Relaxed surfaces of TiGa3 (I4/mmm)

Miller indices refer to the conventional cell with roughly a = 3.8 Å, c = 8.7 Å. A slab's termination, or an adsorbate's site, needn't be the most stable one. Unless it was free, the lattice is the bulk crystal's, which may come from another functional.

A (112) slab (21 Ga and 7 Ti atoms), relaxed in r2SCAN:
28
Lattice="5.1128 0 0 0 5.319 0 0 0 28.3284" pbc="T T F"
Ga 0.172 2.66 7.107
Ga 2.589 1.276 7.31
Ga 2.589 4.043 7.31
Ti 5.105 0 7.473
Ti 3.748 2.66 9.542
Ga 3.637 0 9.631
Ga 1.151 1.333 9.595
Ga 1.151 3.986 9.595
Ti 2.341 0 11.91
Ga 4.907 1.323 11.885
Ga 2.365 2.66 11.873
Ga 4.907 3.996 11.885
Ga 0.963 0 14.164
Ga 3.519 1.327 14.164
Ti 0.963 2.66 14.164
Ga 3.519 3.992 14.164
Ti 4.697 0 16.418
Ga 2.13 1.323 16.443
Ga 2.13 3.996 16.443
Ga 4.673 2.66 16.456
Ga 3.401 0 18.698
Ga 0.774 1.333 18.733
Ga 0.774 3.986 18.733
Ti 3.29 2.66 18.786
Ti 1.933 0 20.855
Ga 4.449 1.276 21.018
Ga 4.449 4.043 21.018
Ga 1.753 2.66 21.222

A (101) slab (30 Ga and 10 Ti atoms), relaxed in r2SCAN:
40
Lattice="5.1128 0 0 -2.3459 6.9949 0 0 0 31.972" pbc="T T F"
Ga 1.945 5.263 7.517
Ga 2.757 2.935 8.135
Ga -1.08 6.503 8.2
Ti 3.694 0.491 9.083
Ti 0.027 4.113 9.102
Ga 1.099 1.614 9.695
Ga 2.565 5.027 10.037
Ga 3.705 2.568 10.754
Ga -0.08 6.114 10.813
Ga 4.911 0.12 11.637
Ga 1.148 3.553 11.647
Ti 2.355 1.108 12.523
Ti -1.389 4.574 12.534
Ga -0.204 2.093 13.392
Ga 1.185 5.606 13.382
Ga 2.343 3.118 14.259
Ga -1.371 6.608 14.257
Ga 3.523 0.621 15.128
Ga -0.208 4.131 15.118
Ti 0.963 1.642 15.986
Ti 2.346 5.139 15.986
Ga 3.515 2.662 16.844
Ga -0.213 6.147 16.854
Ga 4.695 0.165 17.713
Ga 0.95 3.671 17.715
Ga 2.129 1.191 18.58
Ga 3.507 4.672 18.59
Ti -0.43 2.175 19.449
Ti 0.968 5.705 19.438
Ga 2.127 3.163 20.335
Ga -1.569 6.725 20.325
Ga 3.333 0.716 21.218
Ga -0.341 4.164 21.159
Ga 2.127 5.251 21.935
Ga 0.826 1.669 22.277
Ti 3.344 2.792 22.889
Ti -0.448 6.165 22.87
Ga 4.28 0.348 23.837
Ga 0.659 3.775 23.772
Ga 2.747 5.015 24.455

A (110) slab (36 Ga and 12 Ti atoms), relaxed in r2SCAN:
48
Lattice="5.319 0 0 0 8.7332 0 0 0 30.6571" pbc="T T F"
Ga 1.33 2.183 7.518
Ga 3.989 2.183 7.518
Ga 0 4.396 8.492
Ga 2.66 8.704 8.492
Ti 0 0.124 8.789
Ti 2.66 4.242 8.789
Ga 1.33 6.55 9.587
Ga 3.989 6.55 9.587
Ga 1.33 2.183 10.121
Ga 3.989 2.183 10.121
Ti 2.66 -0.001 11.356
Ti 0 4.367 11.356
Ga 2.66 4.444 11.354
Ga 0 8.656 11.354
Ga 1.33 6.55 12.531
Ga 3.989 6.55 12.531
Ga 1.33 2.183 12.743
Ga 3.989 2.183 12.743
Ga 0 4.381 14.005
Ti 2.66 4.368 13.993
Ti 0 8.732 13.993
Ga 2.66 8.719 14.005
Ga 1.33 6.55 15.255
Ga 3.989 6.55 15.255
Ga 1.33 2.183 15.402
Ga 3.989 2.183 15.402
Ga 0 0.015 16.652
Ti 2.66 0.001 16.664
Ti 0 4.365 16.664
Ga 2.66 4.352 16.652
Ga 1.33 6.55 17.915
Ga 3.989 6.55 17.915
Ga 1.33 2.183 18.126
Ga 3.989 2.183 18.126
Ti 0 0.001 19.301
Ga 2.66 0.077 19.303
Ga 0 4.289 19.303
Ti 2.66 4.366 19.301
Ga 1.33 6.55 20.536
Ga 3.989 6.55 20.536
Ga 1.33 2.183 21.07
Ga 3.989 2.183 21.07
Ti 0 4.491 21.868
Ti 2.66 8.609 21.868
Ga 0 0.03 22.165
Ga 2.66 4.337 22.165
Ga 1.33 6.55 23.139
Ga 3.989 6.55 23.139

A (001) slab (12 Ga and 4 Ti atoms), relaxed in r2SCAN with the first 8 atoms held:
16
Lattice="3.7611 0 0 0 3.7611 0 0 0 29.9831" pbc="T T F"
Ga 1.881 0 11.717
Ga 0 1.881 11.717
Ti 0 0 13.9
Ga 1.881 1.881 13.9
Ga 1.881 0 16.083
Ga 0 1.881 16.083
Ga 0 0 18.266
Ti 1.881 1.881 18.266
Ga 1.881 0 7.389
Ga 0 1.881 7.389
Ga 0 0 9.531
Ti 1.881 1.881 9.554
Ga 1.881 0 20.496
Ga 0 1.881 20.496
Ti 0 0 22.559
Ga 1.881 1.881 22.905
